Relaxed surfaces of LaIr2Ga2 (P4/nmm)

Miller indices refer to the conventional cell with roughly a = 4.3 Å, c = 10.1 Å. A slab's termination, or an adsorbate's site, needn't be the most stable one. Unless it was free, the lattice is the bulk crystal's, which may come from another functional.

A (001) slab (16 Ga, 16 Ir and 8 La atoms), relaxed in r2SCAN with the first 22 atoms held:
40
Lattice="4.3107 0 0 0 8.6214 0 0 0 36.0138" pbc="T T F"
La 3.233 1.078 12.705
La 3.233 5.388 12.705
Ir 1.078 3.233 14.035
Ir 1.078 7.544 14.035
Ga 1.078 1.078 15.356
Ga 3.233 3.233 15.356
Ga 1.078 5.388 15.356
Ga 3.233 7.544 15.356
Ir 3.233 1.078 16.678
Ir 3.233 5.388 16.678
La 1.078 3.233 18.007
La 1.078 7.544 18.007
Ga 3.233 1.078 19.19
Ga 3.233 5.388 19.19
Ir 1.078 1.078 20.45
Ir 3.233 3.233 20.45
Ir 1.078 5.388 20.45
Ir 3.233 7.544 20.45
Ga 1.078 3.233 21.71
Ga 1.078 7.544 21.71
La 3.233 1.078 22.892
La 3.233 5.388 22.892
La 1.078 3.233 8.201
Ga 3.233 0.937 8.976
Ga 3.233 5.529 8.976
Ir 1.078 1.097 10.246
Ir 3.233 3.233 10.183
Ir 1.078 5.369 10.246
Ir 3.233 7.544 10.332
Ga 1.078 3.233 11.536
Ga 1.078 7.544 11.519
Ir 1.078 7.544 24.17
Ir 1.078 3.233 24.282
Ga 3.233 7.544 25.406
Ga 1.078 1.093 25.54
Ga 1.078 5.373 25.54
Ga 3.233 3.233 25.699
Ir 3.233 0.919 26.842
Ir 3.233 5.547 26.842
La 1.078 7.544 27.819

A (112) slab (16 Ga, 16 Ir and 8 La atoms), relaxed in r2SCAN:
40
Lattice="6.0962 0 0 0 11.8717 0 0 0 24.8081" pbc="T T F"
Ga 0 10.311 7.878
Ir 0 4.801 8.169
Ga 1.412 2.788 8.363
Ga 4.684 2.788 8.363
La 3.048 5.891 8.533
La 3.048 11.619 8.531
Ir 1.775 8.801 8.724
Ir 4.322 8.801 8.724
Ir 0 0.768 8.803
Ga 0 7.102 9.142
Ir 3.048 3.197 10.212
Ga 3.048 9.262 10.806
Ga 1.413 1.311 10.893
Ga 4.683 1.311 10.893
La 0 4.41 10.946
Ir 1.548 7.227 11.162
Ir 4.548 7.227 11.162
La 0 10.165 11.181
Ga 3.048 5.267 11.695
Ir 3.048 11.499 11.818
Ir 0 1.288 12.99
Ga 0 7.52 13.113
La 3.048 2.622 13.627
Ir 1.5 5.56 13.646
Ir 4.596 5.56 13.646
La 3.048 8.377 13.862
Ga 1.635 11.476 13.916
Ga 4.461 11.476 13.916
Ga 0 3.525 14.002
Ir 0 9.589 14.597
Ga 3.048 5.685 15.667
Ir 3.048 0.147 16.005
Ir 1.274 3.986 16.084
Ir 4.823 3.986 16.084
La 0 1.168 16.277
La 0 6.896 16.275
Ga 1.636 9.999 16.445
Ga 4.461 9.999 16.445
Ir 3.048 7.986 16.639
Ga 3.048 2.475 16.93

A (103) slab (16 Ga, 16 Ir and 8 La atoms), relaxed in r2SCAN:
40
Lattice="4.3107 0 0 0 16.4624 0 0 0 24.9761" pbc="T T F"
Ga 3.233 5.575 7.997
Ga 1.078 11.415 8.023
Ir 1.078 13.86 8.097
Ir 3.233 3.084 8.266
La 1.078 0.766 8.564
La 3.233 8.885 8.642
Ga 3.233 14.781 8.702
Ir 1.078 6.432 8.897
Ir 3.233 12.144 9.041
Ga 1.078 3.947 9.229
Ir 1.078 10.418 10.349
Ga 3.233 2.358 10.595
Ga 1.078 7.969 10.826
Ir 3.233 16.298 10.758
La 1.078 13.746 10.914
Ga 3.233 11.302 11.348
La 3.233 5.589 11.382
Ir 1.078 3.131 11.65
Ir 3.233 8.807 11.761
Ga 1.078 0.624 11.871
Ga 3.233 15.369 13.105
Ir 1.078 7.186 13.215
Ir 3.233 12.863 13.326
Ga 1.078 4.692 13.628
La 1.078 10.404 13.594
La 3.233 2.247 14.062
Ga 3.233 8.025 14.15
Ir 1.078 16.158 14.218
Ga 1.078 13.636 14.381
Ir 3.233 5.575 14.627
Ga 3.233 12.047 15.747
Ir 1.078 3.849 15.935
Ir 3.233 9.562 16.079
Ga 1.078 1.213 16.274
La 1.078 7.109 16.334
La 3.233 15.228 16.412
Ir 1.078 12.91 16.71
Ir 3.233 2.133 16.879
Ga 3.233 4.578 16.953
Ga 1.078 10.418 16.979

A (101) slab (12 Ga, 12 Ir and 6 La atoms), relaxed in r2SCAN:
30
Lattice="4.3107 0 0 0 11.0614 0 0 0 27.4686" pbc="T T F"
La 3.233 6.102 8.132
Ga 3.233 2.656 8.807
Ir 1.078 8.042 9.034
Ga 3.233 9.319 8.961
Ir 1.078 3.816 9.271
Ir 3.233 0.48 10.156
Ga 1.078 6.003 10.401
Ga 1.078 1.694 10.644
Ir 3.233 7.231 10.841
La 1.078 9.559 11.559
La 3.233 4.106 11.814
Ga 3.233 0.859 12.65
Ir 1.078 6.462 12.817
Ir 1.078 2.062 13.202
Ga 3.233 7.679 13.289
Ga 1.078 4.364 14.179
Ir 3.233 9.982 14.267
Ir 3.233 5.582 14.651
Ga 1.078 0.123 14.819
La 1.078 7.938 15.654
La 3.233 2.485 15.91
Ir 1.078 4.812 16.628
Ga 3.233 10.35 16.825
Ga 3.233 6.04 17.068
Ir 1.078 0.502 17.312
Ir 3.233 8.227 18.197
Ir 3.233 4.001 18.435
Ga 1.078 2.724 18.507
Ga 1.078 9.387 18.661
La 1.078 5.942 19.336

A (213) slab (28 Ga, 28 Ir and 14 La atoms), relaxed in r2SCAN:
70
Lattice="9.639 0 0 -1.9278 11.7141 0 0 0 27.2726" pbc="T T F"
Ga 0.61 3.088 7.979
La 6.37 6.77 8.142
Ga 7.065 10.414 8.242
Ir -0.742 8.774 8.386
Ir 8.294 4.454 8.568
Ga 0.371 10.885 8.946
Ir 0.505 0.847 9.043
Ir 1.73 5.001 9.206
Ga -0.311 6.501 9.254
La 2.419 8.146 9.511
La 3.336 2.363 9.584
Ga 6.152 3.889 9.583
Ir 5.228 9.57 9.673
Ga 3.517 11.329 9.783
Ir 4.191 5.416 9.912
Ga 8.173 0.129 10.493
Ir 7.253 5.922 10.813
Ir 6.214 1.733 10.868
La -0.491 3.296 11.001
Ga 5.266 7.428 10.977
La -1.452 8.972 11.064
Ir 1.528 10.661 11.16
Ga 1.394 0.506 11.386
Ga 2.367 4.763 11.563
Ir 0.481 6.426 11.636
Ga 4.367 0.986 12.379
Ir 3.326 6.9 12.437
Ir 2.382 2.521 12.57
Ga 1.448 8.553 12.551
La 4.415 9.991 12.721
La 5.309 4.284 12.792
Ir 7.192 11.632 12.894
Ga 8.208 5.75 13.104
Ga 7.254 1.566 13.188
Ir 6.27 7.346 13.261
Ir -0.487 7.882 14.012
Ga 0.457 1.948 14.085
Ga 7.214 9.479 14.169
Ir 8.23 3.597 14.378
La 0.474 10.944 14.481
La 1.368 5.237 14.552
Ir 5.329 0.994 14.702
Ga 4.335 6.675 14.722
Ir 2.458 8.328 14.836
Ga 3.344 2.528 14.893
Ir 5.302 8.802 15.637
Ga 3.416 10.465 15.71
Ga 6.317 3.008 15.887
Ir 4.256 4.567 16.113
La 7.235 6.256 16.208
La 8.202 0.219 16.272
Ga 0.517 7.801 16.295
Ir 1.497 1.781 16.405
Ir -1.47 9.306 16.459
Ga -0.461 3.385 16.779
Ir 1.592 9.812 17.36
Ga 2.266 3.899 17.49
Ir 0.555 5.659 17.599
La 4.375 1.151 17.688
Ga -0.369 11.339 17.689
La 3.364 7.083 17.761
Ga 6.094 8.728 18.019
Ir 4.053 10.227 18.066
Ir 7.207 2.667 18.23
Ga 5.412 4.343 18.326
Ir 7.129 10.775 18.705
Ir 6.526 6.454 18.887
Ga 8.357 4.814 19.03
La -0.587 8.459 19.13
Ga 7.101 0.426 19.294

A (100) slab (12 Ga, 12 Ir and 6 La atoms), relaxed in r2SCAN:
30
Lattice="4.3107 0 0 0 10.1869 0 0 0 26.4167" pbc="T T F"
Ga 1.078 1.154 7.599
Ga 3.233 4.835 7.76
Ir 1.078 3.619 7.955
La 1.078 7.955 7.97
Ir 3.233 0.016 8.069
Ir 3.233 6.403 9.757
La 3.233 2.388 9.88
Ga 1.078 5.044 9.971
Ga 3.233 8.86 10.099
Ir 1.078 10.146 10.063
Ga 3.233 5.114 11.966
La 1.078 7.664 12.134
Ir 3.233 0.023 12.167
Ga 1.078 1.339 12.167
Ir 1.078 3.842 12.227
Ir 3.233 6.345 14.19
Ga 3.233 8.848 14.25
Ir 1.078 10.164 14.249
La 3.233 2.523 14.282
Ga 1.078 5.073 14.451
Ga 1.078 1.327 16.318
Ir 3.233 0.041 16.354
Ga 3.233 5.143 16.446
La 1.078 7.799 16.537
Ir 1.078 3.784 16.66
Ir 1.078 10.171 18.347
La 3.233 2.232 18.447
Ir 3.233 6.568 18.462
Ga 1.078 5.352 18.656
Ga 3.233 9.033 18.818

A (313) slab (36 Ga, 36 Ir and 18 La atoms), relaxed in r2SCAN:
90
Lattice="11.0614 0 0 -1.6799 13.5277 0 0 0 27.5803" pbc="T T F"
Ga 8.855 3.367 7.97
La 4.853 12.341 8.106
Ir 8.272 1.073 8.587
Ga 1.598 5.603 8.635
Ga 1.076 12.311 8.716
Ir 0.102 3.727 8.831
Ir 3.733 0.983 9.096
Ga 7.966 12.615 9.118
La 4.494 8.136 9.317
Ga 6.082 1.618 9.481
Ir 6.601 10.605 9.645
Ir 7.128 3.918 9.675
Ga 1.586 1.95 9.797
La 9.523 5.98 9.76
Ir 2.324 10.522 9.817
Ga 0.954 8.499 9.855
Ir -0.896 13.146 10.098
Ga 7.554 8.416 10.324
La 4.147 3.945 10.351
Ir 6.483 6.188 10.686
Ir 2.231 6.573 10.793
Ir 5.63 13.191 10.788
Ga 4.523 10.934 10.891
La 9.6 1.965 10.954
Ga 0.081 11.012 11.014
Ga 0.861 4.37 11.172
Ir 9.888 8.829 11.181
La 2.48 13.42 11.532
Ir 6.486 2.165 11.947
Ir 5.617 8.901 11.949
Ga 7.753 4.364 12.011
Ga 4.416 6.697 12.061
La 7.909 11.311 12.1
Ga 0.18 7 12.312
Ir 2.025 2.484 12.39
Ga 0.894 0.201 12.513
La 2.518 9.313 12.731
Ir 10.033 4.846 12.813
Ga 7.713 0.292 13.139
Ir 5.589 4.81 13.179
Ir 4.803 11.615 13.237
Ga 4.392 2.603 13.271
La 7.955 7.182 13.463
Ir 0.372 11.699 13.489
Ga -0.734 9.443 13.634
Ga 0.036 2.833 13.947
Ir 9.991 0.577 14.092
La 2.409 5.094 14.117
Ir 5.561 0.661 14.343
Ga 5.972 9.673 14.309
Ir 4.774 7.466 14.401
Ga 2.65 11.984 14.441
La 7.846 2.963 14.85
Ir 0.331 7.43 14.767
Ga 9.47 12.075 15.067
Ir 8.338 9.792 15.19
Ga 10.184 5.276 15.268
La 2.455 0.965 15.48
Ga 5.948 5.579 15.519
Ir 4.746 3.375 15.631
Ga 2.611 7.912 15.569
Ir 3.878 10.111 15.633
La 6.204 12.384 16.049
Ir 0.476 3.447 16.399
Ga 9.502 7.906 16.408
Ga 10.283 1.264 16.566
La 0.763 10.311 16.626
Ga 5.84 1.342 16.689
Ir 8.132 5.703 16.787
Ir 3.054 12.612 16.792
Ir 3.881 6.088 16.894
La 6.217 8.331 17.229
Ga 2.81 3.86 17.256
Ir -1.482 12.657 17.482
Ga 9.409 3.777 17.725
Ir 8.04 1.754 17.763
La 0.84 6.296 17.82
Ga 8.778 10.326 17.783
Ir 3.763 1.671 17.936
Ir 3.236 8.358 17.905
Ga 4.281 10.658 18.099
La 5.87 4.14 18.263
Ir 6.631 11.293 18.484
Ga 0.718 13.189 18.462
Ir -0.799 8.549 18.749
Ga 8.766 6.673 18.946
Ga 7.607 13.492 18.864
Ir 2.092 11.203 18.993
La 3.831 13.462 19.474
Ga 1.508 8.909 19.61

A (312) slab (32 Ga, 32 Ir and 16 La atoms), relaxed in r2SCAN:
80
Lattice="11.8717 0 0 5.6108 12.1087 0 0 0 25.523" pbc="T T F"
Ga 10.917 1.802 7.753
Ga 14.126 10.424 8.141
Ir 4.58 1.785 8.232
Ga 4.886 4.22 8.299
Ga 2.443 0.48 8.354
Ir 8.857 0.674 8.434
La 12.028 6.981 8.359
La 6.561 7.25 8.493
Ir 11.102 4.083 8.625
Ir 8.156 10.08 8.611
Ga 9.189 5.564 9.04
Ga 6.813 1.885 9.233
Ga 15.318 8.257 9.311
Ir 3.362 5.828 9.393
La 10.748 11.071 9.404
La 5.216 11.171 9.449
Ir 12.682 1.905 9.513
Ir 9.371 7.992 9.552
Ir 7.054 4.394 9.671
Ga 13.258 4.387 9.69
Ir 13.329 9.385 10.268
La 3.704 2.507 10.742
La 9.696 2.702 10.681
Ga 13.865 11.822 10.652
Ir 11.164 5.753 10.837
Ga 7.445 9.207 10.761
Ga 5.268 5.592 10.946
Ir 7.912 11.72 10.881
Ir 5.292 8.103 11.104
Ga 11.318 8.227 11.142
Ir 6.389 0.995 11.745
Ga 12.361 1.069 11.837
Ir 12.657 3.565 12.027
La 14.069 6.461 12.034
Ga 15.32 9.611 11.975
Ga 6.74 3.456 12.056
La 8.241 6.437 12.137
Ir 9.473 9.565 12.122
Ir 15.754 12.09 12.296
Ga 9.851 12.022 12.42
Ga 10.762 4.774 13.103
Ir 4.859 4.707 13.227
Ir 11.14 7.231 13.401
La 12.372 10.359 13.387
Ir 2.345 1.123 13.496
Ga 8.262 1.231 13.467
Ga 5.293 7.185 13.548
La 6.544 10.335 13.489
Ga 2.641 3.619 13.686
Ir 8.614 3.693 13.778
Ga 9.295 8.569 14.381
Ir 15.321 8.694 14.42
Ir 12.7 5.076 14.642
Ga 15.345 11.205 14.577
Ir 9.449 11.044 14.686
La 5.306 1.985 14.842
La 11.298 2.181 14.781
Ga 13.168 7.589 14.762
Ga 6.747 4.974 14.871
Ir 7.283 7.411 15.255
Ga 1.744 0.301 15.833
Ir 7.949 0.294 15.852
Ir 2.32 2.783 16.01
Ir 11.242 8.804 15.971
La 3.525 5.625 16.074
La 9.865 5.726 16.119
Ir 5.379 10.969 16.13
Ga 5.295 8.539 16.212
Ga 8.189 2.803 16.29
Ga 11.424 11.233 16.483
Ir 3.901 0.604 16.898
Ir 12.456 6.716 16.912
La 14.052 9.546 17.03
Ir 6.146 4.014 17.089
Ga 10.116 0.468 17.224
Ga 12.559 4.207 17.169
La 8.585 9.816 17.164
Ir 10.423 2.902 17.291
Ga 6.487 6.373 17.382
Ga 4.085 2.886 17.77
